Relaxed surfaces of RbBiSb (C2/m)

Miller indices refer to the conventional cell with roughly a = 13.9 Å, b = 4.3 Å, c = 8.9 Å, beta = 101.9°. A slab's termination, or an adsorbate's site, needn't be the most stable one. Unless it was free, the lattice is the bulk crystal's, which may come from another functional.

A (001) slab (4 Bi, 4 Rb and 4 Sb atoms), relaxed in r2SCAN:
12
Lattice="4.3003 0 0 -2.1502 6.9393 0 0 0 30.3904" pbc="T T F"
Sb 0 6.432 8.054
Rb 0 2.634 8.191
Bi 2.15 5.752 9.928
Bi 0 1.256 11.748
Sb 2.15 0.413 13.541
Rb 2.15 4.208 13.663
Rb 0 0.892 16.728
Sb 0 4.688 16.849
Bi 2.15 3.845 18.642
Bi 2.15 6.288 20.463
Rb 2.15 2.467 22.2
Sb 0 5.608 22.336

A (100) slab (4 Bi, 4 Rb and 4 Sb atoms), relaxed in r2SCAN:
12
Lattice="4.3003 0 0 0 8.9187 0 0 0 26.8193" pbc="T T F"
Rb 0 5.298 8.154
Bi 0 0.479 8.451
Sb 2.15 2.355 9.047
Sb 2.15 6.282 11.005
Bi 0 8.259 11.257
Rb 0 3.253 12.152
Rb 2.15 7.096 14.667
Bi 2.15 2.09 15.562
Sb 0 4.067 15.814
Sb 0 7.994 17.773
Bi 2.15 0.952 18.369
Rb 2.15 5.051 18.665

A (20-1) slab (6 Bi, 6 Rb and 6 Sb atoms), relaxed in r2SCAN:
18
Lattice="4.3003 0 0 2.1502 10.1084 0 0 0 32.2648" pbc="T T F"
Rb 4.3 8.293 8.3
Sb 4.3 1.077 8.947
Bi 2.15 4.94 9.432
Bi 2.15 2.127 10.608
Sb 4.3 5.998 11.142
Rb 2.15 9.06 12.336
Rb 2.15 4.584 13.921
Sb 4.3 7.59 15.14
Bi 4.3 1.377 15.5
Bi 2.15 8.732 16.765
Sb 2.15 2.519 17.125
Rb 4.3 5.525 18.343
Rb 4.3 1.049 19.928
Sb 2.15 4.11 21.123
Bi 4.3 7.982 21.657
Bi 4.3 5.169 22.833
Sb 2.15 9.031 23.318
Rb 2.15 1.815 23.964

A (40-1) slab (10 Bi, 10 Rb and 10 Sb atoms), relaxed in r2SCAN:
30
Lattice="4.3003 0 0 2.1502 17.7565 0 0 0 31.686" pbc="T T F"
Bi 4.3 1.03 8.001
Sb 4.3 15.14 8.683
Rb 2.15 12.262 8.957
Sb 2.15 2.598 9.207
Rb 4.3 5.533 9.421
Bi 2.15 16.562 10.054
Bi 4.3 9.343 11.183
Rb 4.3 2.153 12.248
Sb 2.15 10.938 12.386
Sb 2.15 5.536 12.488
Rb 4.3 14.299 12.531
Bi 4.3 7.283 13.422
Bi 4.3 17.599 14.827
Rb 4.3 10.635 15.562
Sb 2.15 13.782 15.661
Sb 4.3 1.425 16.025
Rb 2.15 4.572 16.124
Bi 4.3 15.364 16.859
Bi 2.15 7.924 18.264
Rb 2.15 0.908 19.155
Sb 4.3 9.671 19.198
Sb 4.3 4.269 19.3
Rb 2.15 13.054 19.438
Bi 2.15 5.863 20.503
Bi 2.15 16.401 21.632
Rb 2.15 9.674 22.265
Sb 4.3 12.608 22.479
Rb 4.3 2.945 22.729
Sb 2.15 0.067 23.003
Bi 2.15 14.177 23.685
